Relaxed structures from a DFT study of SiCl3CH2CHCH2 adsorbed on Co/Si-terminated CoSi2(110)

They can include metastable forms and reference structures, such as a clean host or a free molecule. Learned potentials proposed many of the starting structures, and made any amorphous part.

A slab (C3Cl3Co30H5Si61), relaxed in rev-vdW-DF2 with the first 54 atoms held:
102
Lattice="11.3475 0 0 -3.7825 10.6985 0 0 0 27.5" pbc="T T F"
Co 0 0 6
Si 6.935 0.446 6
Si 9.456 1.337 6
Co 5.043 1.783 6
Si 0.63 2.229 6
Si 3.152 3.12 6
Co -1.261 3.566 6
Si 5.674 4.012 6
Si 8.195 4.904 6
Co 3.783 5.349 6
Si -0.63 5.795 6
Si 1.891 6.687 6
Co -2.522 7.132 6
Si 4.413 7.578 6
Si 6.935 8.47 6
Co 2.522 8.915 6
Si -1.891 9.361 6
Si 0.63 10.253 6
Si 1.261 0.446 7.891
Co 8.195 0.892 7.891
Si 3.783 1.337 7.891
Si 6.304 2.229 7.891
Co 1.891 2.675 7.891
Si 8.826 3.12 7.891
Si 0 4.012 7.891
Co 6.935 4.458 7.891
Si 2.522 4.904 7.891
Si 5.043 5.795 7.891
Co 0.63 6.241 7.891
Si 7.565 6.687 7.891
Si -1.261 7.578 7.891
Co 5.674 8.024 7.891
Si 1.261 8.47 7.891
Si 3.782 9.361 7.891
Co -0.63 9.807 7.891
Si 6.304 10.253 7.891
Co 0 0 9.783
Si 6.935 0.446 9.783
Si 9.456 1.337 9.783
Co 5.043 1.783 9.783
Si 0.63 2.229 9.783
Si 3.152 3.12 9.783
Co -1.261 3.566 9.783
Si 5.674 4.012 9.783
Si 8.195 4.904 9.783
Co 3.783 5.349 9.783
Si -0.63 5.795 9.783
Si 1.891 6.687 9.783
Co -2.522 7.132 9.783
Si 4.413 7.578 9.783
Si 6.935 8.47 9.783
Co 2.522 8.915 9.783
Si -1.891 9.361 9.783
Si 0.63 10.253 9.783
Co 1.872 2.675 11.637
Si 0.028 4.03 11.618
Co 0.603 6.25 11.601
Co 5.645 8.016 11.59
Co -0.583 9.814 11.597
Si 1.302 0.431 11.667
Si 3.775 1.348 11.659
Si 6.326 2.244 11.695
Si 8.837 3.108 11.71
Co 6.955 4.488 11.678
Si 2.51 4.91 11.679
Si 5.016 5.791 11.704
Si 7.559 6.742 11.694
Si -1.266 7.615 11.683
Si 1.288 8.459 11.719
Si 6.318 10.217 11.715
Co 8.204 0.873 11.776
Si 3.748 9.345 11.773
Si 9.672 1.352 13.531
Co 4.991 1.811 13.491
Si 3.117 3.145 13.535
Co -1.139 3.678 13.453
Si 5.603 4.014 13.498
Si 8.317 5.052 13.469
Si 1.74 6.554 13.547
Si 0.672 10.258 13.542
Co -3.614 10.495 13.523
Si 6.856 0.393 13.622
Si 0.669 2.122 13.585
Co 3.717 5.38 13.575
Si -0.674 5.944 13.6
Co -2.557 7.366 13.56
Si 4.485 7.566 13.55
Si 6.738 8.42 13.614
Co 2.482 8.743 13.633
Si -1.58 9.448 13.668
C 8.87 1.458 15.268
C 7.697 0.488 15.386
H 8.515 2.501 15.37
H 4.328 10.178 15.562
H 9.632 1.291 16.049
H 6.049 1.692 16.191
Cl 2.291 8.432 16.239
C 6.736 0.89 16.522
Si 1.936 10.216 17.273
Cl -0.077 10.584 17.258
H 7.317 1.306 17.365
Cl 2.503 9.839 19.21

A slab (C3Cl3Co30H5Si61), relaxed in rev-vdW-DF2 with the first 54 atoms held:
102
Lattice="11.3475 0 0 -3.7825 10.6985 0 0 0 27.5" pbc="T T F"
Co 0 0 6
Si 6.935 0.446 6
Si 9.456 1.337 6
Co 5.043 1.783 6
Si 0.63 2.229 6
Si 3.152 3.12 6
Co -1.261 3.566 6
Si 5.674 4.012 6
Si 8.195 4.904 6
Co 3.783 5.349 6
Si -0.63 5.795 6
Si 1.891 6.687 6
Co -2.522 7.132 6
Si 4.413 7.578 6
Si 6.935 8.47 6
Co 2.522 8.915 6
Si -1.891 9.361 6
Si 0.63 10.253 6
Si 1.261 0.446 7.891
Co 8.195 0.892 7.891
Si 3.783 1.337 7.891
Si 6.304 2.229 7.891
Co 1.891 2.675 7.891
Si 8.826 3.12 7.891
Si 0 4.012 7.891
Co 6.935 4.458 7.891
Si 2.522 4.904 7.891
Si 5.043 5.795 7.891
Co 0.63 6.241 7.891
Si 7.565 6.687 7.891
Si -1.261 7.578 7.891
Co 5.674 8.024 7.891
Si 1.261 8.47 7.891
Si 3.782 9.361 7.891
Co -0.63 9.807 7.891
Si 6.304 10.253 7.891
Co 0 0 9.783
Si 6.935 0.446 9.783
Si 9.456 1.337 9.783
Co 5.043 1.783 9.783
Si 0.63 2.229 9.783
Si 3.152 3.12 9.783
Co -1.261 3.566 9.783
Si 5.674 4.012 9.783
Si 8.195 4.904 9.783
Co 3.783 5.349 9.783
Si -0.63 5.795 9.783
Si 1.891 6.687 9.783
Co -2.522 7.132 9.783
Si 4.413 7.578 9.783
Si 6.935 8.47 9.783
Co 2.522 8.915 9.783
Si -1.891 9.361 9.783
Si 0.63 10.253 9.783
Co 1.847 2.667 11.61
Co 6.935 4.465 11.581
Co 0.665 6.241 11.604
Si 1.249 8.464 11.642
Co -0.613 9.805 11.645
Si 1.275 0.443 11.654
Si 3.742 1.351 11.668
Si 6.287 2.253 11.717
Si 8.827 3.139 11.72
Si 0.004 4.038 11.668
Si 2.534 4.873 11.688
Si 5.04 5.757 11.699
Si 7.596 6.68 11.704
Si -1.234 7.562 11.681
Co 5.674 8 11.68
Si 3.788 9.373 11.706
Si 6.292 10.244 11.704
Co 8.191 0.906 11.765
Co 4.873 1.971 13.526
Co -1.245 3.826 13.514
Si 4.328 7.461 13.497
Si 7.059 8.461 13.499
Co 2.444 8.835 13.468
Si -1.859 9.295 13.546
Co -3.704 10.693 13.485
Si 6.762 0.46 13.563
Si 9.571 1.456 13.57
Si 0.56 2.304 13.597
Si 5.84 4.055 13.603
Si 8.068 4.891 13.558
Co 3.817 5.149 13.567
Si -0.375 5.934 13.649
Si 1.956 6.58 13.581
Co -2.411 7.027 13.571
Si 0.627 10.35 13.564
Si 2.852 3.052 13.658
C 7.576 0.482 15.328
C 8.761 1.448 15.311
H 4.19 10.15 15.415
H 8.422 2.478 15.526
H 9.529 1.193 16.062
H 5.708 0.025 16.365
H 6.137 1.743 16.388
C 6.56 0.724 16.452
Si 7.232 0.494 18.182
Cl 4.652 9.524 18.237
Cl 8.342 2.108 18.802
Cl 5.684 0.241 19.502

A slab (C3Cl3Co30H5Si61), relaxed in rev-vdW-DF2 with the first 54 atoms held:
102
Lattice="11.3475 0 0 -3.7825 10.6985 0 0 0 27.5" pbc="T T F"
Co 0 0 6
Si 6.935 0.446 6
Si 9.456 1.337 6
Co 5.043 1.783 6
Si 0.63 2.229 6
Si 3.152 3.12 6
Co -1.261 3.566 6
Si 5.674 4.012 6
Si 8.195 4.904 6
Co 3.783 5.349 6
Si -0.63 5.795 6
Si 1.891 6.687 6
Co -2.522 7.132 6
Si 4.413 7.578 6
Si 6.935 8.47 6
Co 2.522 8.915 6
Si -1.891 9.361 6
Si 0.63 10.253 6
Si 1.261 0.446 7.891
Co 8.195 0.892 7.891
Si 3.783 1.337 7.891
Si 6.304 2.229 7.891
Co 1.891 2.675 7.891
Si 8.826 3.12 7.891
Si 0 4.012 7.891
Co 6.935 4.458 7.891
Si 2.522 4.904 7.891
Si 5.043 5.795 7.891
Co 0.63 6.241 7.891
Si 7.565 6.687 7.891
Si -1.261 7.578 7.891
Co 5.674 8.024 7.891
Si 1.261 8.47 7.891
Si 3.782 9.361 7.891
Co -0.63 9.807 7.891
Si 6.304 10.253 7.891
Co 0 0 9.783
Si 6.935 0.446 9.783
Si 9.456 1.337 9.783
Co 5.043 1.783 9.783
Si 0.63 2.229 9.783
Si 3.152 3.12 9.783
Co -1.261 3.566 9.783
Si 5.674 4.012 9.783
Si 8.195 4.904 9.783
Co 3.783 5.349 9.783
Si -0.63 5.795 9.783
Si 1.891 6.687 9.783
Co -2.522 7.132 9.783
Si 4.413 7.578 9.783
Si 6.935 8.47 9.783
Co 2.522 8.915 9.783
Si -1.891 9.361 9.783
Si 0.63 10.253 9.783
Si 3.76 1.324 11.626
Co 1.91 2.673 11.639
Co 0.585 6.234 11.604
Co 5.691 8.031 11.586
Co -0.599 9.802 11.6
Si 1.277 0.435 11.681
Co 8.182 0.863 11.68
Si 6.298 2.239 11.71
Si 8.808 3.105 11.697
Si 0.011 4.005 11.659
Si 2.481 4.917 11.667
Si 5.028 5.825 11.718
Si -1.276 7.594 11.7
Si 1.268 8.434 11.684
Si 3.785 9.312 11.696
Si 6.333 10.251 11.704
Co 6.925 4.473 11.769
Si 7.585 6.703 11.751
Si 6.823 0.307 13.477
Si 9.549 1.333 13.497
Co 4.935 1.682 13.46
Si 0.666 2.187 13.54
Co -1.195 3.543 13.488
Si 5.469 4.003 13.543
Co 3.61 5.546 13.524
Si 3.123 3.221 13.58
Si 8.29 4.967 13.588
Si -0.683 5.817 13.57
Co -2.495 7.332 13.582
Si 4.597 7.625 13.61
Si 6.839 8.471 13.558
Co 2.554 8.692 13.562
Si -1.705 9.492 13.572
Si 0.679 10.116 13.594
Co -3.703 10.639 13.574
Si 1.58 6.605 13.672
C 6.273 3.973 15.284
C 7.45 4.944 15.346
H 6.626 2.935 15.433
H 7.023 5.961 15.434
H 5.513 4.181 16.057
H 9.455 4.401 16.139
C 8.44 4.652 16.501
Cl -2.143 7.734 16.506
H 8.103 3.787 17.095
Si 8.594 6.105 17.638
Cl 6.776 6.575 18.465
Cl -1.381 5.805 19.127

A slab (C3Cl3Co30H5Si61), relaxed in rev-vdW-DF2 with the first 54 atoms held:
102
Lattice="11.3475 0 0 -3.7825 10.6985 0 0 0 27.5" pbc="T T F"
Co 0 0 6
Si 6.935 0.446 6
Si 9.456 1.337 6
Co 5.043 1.783 6
Si 0.63 2.229 6
Si 3.152 3.12 6
Co -1.261 3.566 6
Si 5.674 4.012 6
Si 8.195 4.904 6
Co 3.783 5.349 6
Si -0.63 5.795 6
Si 1.891 6.687 6
Co -2.522 7.132 6
Si 4.413 7.578 6
Si 6.935 8.47 6
Co 2.522 8.915 6
Si -1.891 9.361 6
Si 0.63 10.253 6
Si 1.261 0.446 7.891
Co 8.195 0.892 7.891
Si 3.783 1.337 7.891
Si 6.304 2.229 7.891
Co 1.891 2.675 7.891
Si 8.826 3.12 7.891
Si 0 4.012 7.891
Co 6.935 4.458 7.891
Si 2.522 4.904 7.891
Si 5.043 5.795 7.891
Co 0.63 6.241 7.891
Si 7.565 6.687 7.891
Si -1.261 7.578 7.891
Co 5.674 8.024 7.891
Si 1.261 8.47 7.891
Si 3.782 9.361 7.891
Co -0.63 9.807 7.891
Si 6.304 10.253 7.891
Co 0 0 9.783
Si 6.935 0.446 9.783
Si 9.456 1.337 9.783
Co 5.043 1.783 9.783
Si 0.63 2.229 9.783
Si 3.152 3.12 9.783
Co -1.261 3.566 9.783
Si 5.674 4.012 9.783
Si 8.195 4.904 9.783
Co 3.783 5.349 9.783
Si -0.63 5.795 9.783
Si 1.891 6.687 9.783
Co -2.522 7.132 9.783
Si 4.413 7.578 9.783
Si 6.935 8.47 9.783
Co 2.522 8.915 9.783
Si -1.891 9.361 9.783
Si 0.63 10.253 9.783
Co 8.183 0.883 11.584
Co 1.937 2.682 11.607
Co 0.611 6.243 11.64
Si -1.241 7.59 11.63
Co -0.662 9.811 11.601
Si 1.252 0.48 11.684
Si 3.794 1.319 11.692
Si 6.29 2.213 11.742
Si 8.842 3.091 11.719
Si 0.041 3.998 11.668
Si 2.509 4.909 11.658
Si 5.059 5.809 11.698
Si 7.569 6.676 11.71
Co 5.684 8.052 11.681
Si 1.242 8.482 11.681
Si 3.753 9.364 11.704
Si 6.304 10.299 11.697
Co 6.943 4.444 11.768
Co -1.088 3.37 13.525
Si 8.393 4.908 13.547
Co 3.712 5.368 13.487
Si 1.855 6.733 13.541
Co -2.42 7.228 13.463
Si 4.312 7.581 13.496
Si 7.042 8.602 13.481
Co -0.033 0.218 13.563
Si 7.038 0.446 13.556
Si 9.276 1.29 13.609
Co 5.022 1.572 13.563
Si 3.21 3.083 13.58
Si 5.574 3.943 13.582
Si -0.606 5.693 13.578
Co 2.435 8.984 13.573
Si -1.943 9.491 13.591
Si 0.43 10.123 13.587
Si 0.94 2.307 13.669
C 6.413 3.941 15.338
C 7.591 4.911 15.29
H 6.838 2.921 15.404
H 7.238 5.947 15.455
H 8.352 4.692 16.06
H 4.388 4.358 16.159
C 5.429 4.207 16.504
Cl 4.764 1.11 16.673
H 5.707 5.124 17.049
Si 5.402 2.791 17.699
Cl 7.289 2.406 18.412
Cl 4.133 3.114 19.274

A slab (C3Cl3Co30H5Si61), relaxed in rev-vdW-DF2 with the first 54 atoms held:
102
Lattice="11.3475 0 0 -3.7825 10.6985 0 0 0 27.5" pbc="T T F"
Co 0 0 6
Si 6.935 0.446 6
Si 9.456 1.337 6
Co 5.043 1.783 6
Si 0.63 2.229 6
Si 3.152 3.12 6
Co -1.261 3.566 6
Si 5.674 4.012 6
Si 8.195 4.904 6
Co 3.783 5.349 6
Si -0.63 5.795 6
Si 1.891 6.687 6
Co -2.522 7.132 6
Si 4.413 7.578 6
Si 6.935 8.47 6
Co 2.522 8.915 6
Si -1.891 9.361 6
Si 0.63 10.253 6
Si 1.261 0.446 7.891
Co 8.195 0.892 7.891
Si 3.783 1.337 7.891
Si 6.304 2.229 7.891
Co 1.891 2.675 7.891
Si 8.826 3.12 7.891
Si 0 4.012 7.891
Co 6.935 4.458 7.891
Si 2.522 4.904 7.891
Si 5.043 5.795 7.891
Co 0.63 6.241 7.891
Si 7.565 6.687 7.891
Si -1.261 7.578 7.891
Co 5.674 8.024 7.891
Si 1.261 8.47 7.891
Si 3.782 9.361 7.891
Co -0.63 9.807 7.891
Si 6.304 10.253 7.891
Co 0 0 9.783
Si 6.935 0.446 9.783
Si 9.456 1.337 9.783
Co 5.043 1.783 9.783
Si 0.63 2.229 9.783
Si 3.152 3.12 9.783
Co -1.261 3.566 9.783
Si 5.674 4.012 9.783
Si 8.195 4.904 9.783
Co 3.783 5.349 9.783
Si -0.63 5.795 9.783
Si 1.891 6.687 9.783
Co -2.522 7.132 9.783
Si 4.413 7.578 9.783
Si 6.935 8.47 9.783
Co 2.522 8.915 9.783
Si -1.891 9.361 9.783
Si 0.63 10.253 9.783
Co 8.214 0.881 11.644
Si 6.335 2.226 11.628
Co 6.89 4.455 11.614
Co 0.627 6.243 11.582
Co 5.706 8.025 11.595
Si 1.276 0.454 11.703
Si 3.777 1.342 11.709
Si 8.777 3.129 11.653
Si -0.028 4.022 11.725
Si 2.509 4.926 11.713
Si 5.038 5.821 11.679
Si 7.571 6.664 11.686
Si -1.271 7.552 11.701
Si 1.293 8.443 11.698
Si 3.811 9.337 11.683
Co -0.622 9.788 11.693
Si 6.304 10.247 11.66
Co 1.889 2.691 11.763
Co 5.188 1.761 13.46
Co 9.856 3.756 13.514
Co 3.758 5.586 13.527
Si -1.985 9.275 13.508
Si 0.808 10.224 13.47
Co 7.51 10.665 13.488
Si 6.999 0.33 13.569
Si 9.437 1.437 13.574
Si 0.443 2.271 13.564
Si 3.276 3.217 13.566
Si 5.589 4.09 13.593
Si -0.525 5.853 13.555
Si 1.723 6.62 13.614
Co 8.83 6.973 13.567
Si 4.681 7.684 13.64
Si 6.977 8.407 13.575
Co 2.637 8.746 13.565
Si 7.867 4.869 13.679
H 2.908 1.601 15.34
C 2.626 2.673 15.311
C 1.101 2.766 15.299
H 0.775 3.8 15.509
H 0.629 2.113 16.054
H 4.415 3.371 16.354
C 3.316 3.403 16.469
H 3.034 4.472 16.488
Cl 3.053 0.632 18.059
Si 2.97 2.685 18.16
Cl 1.117 3.22 18.869
Cl 4.379 3.34 19.498
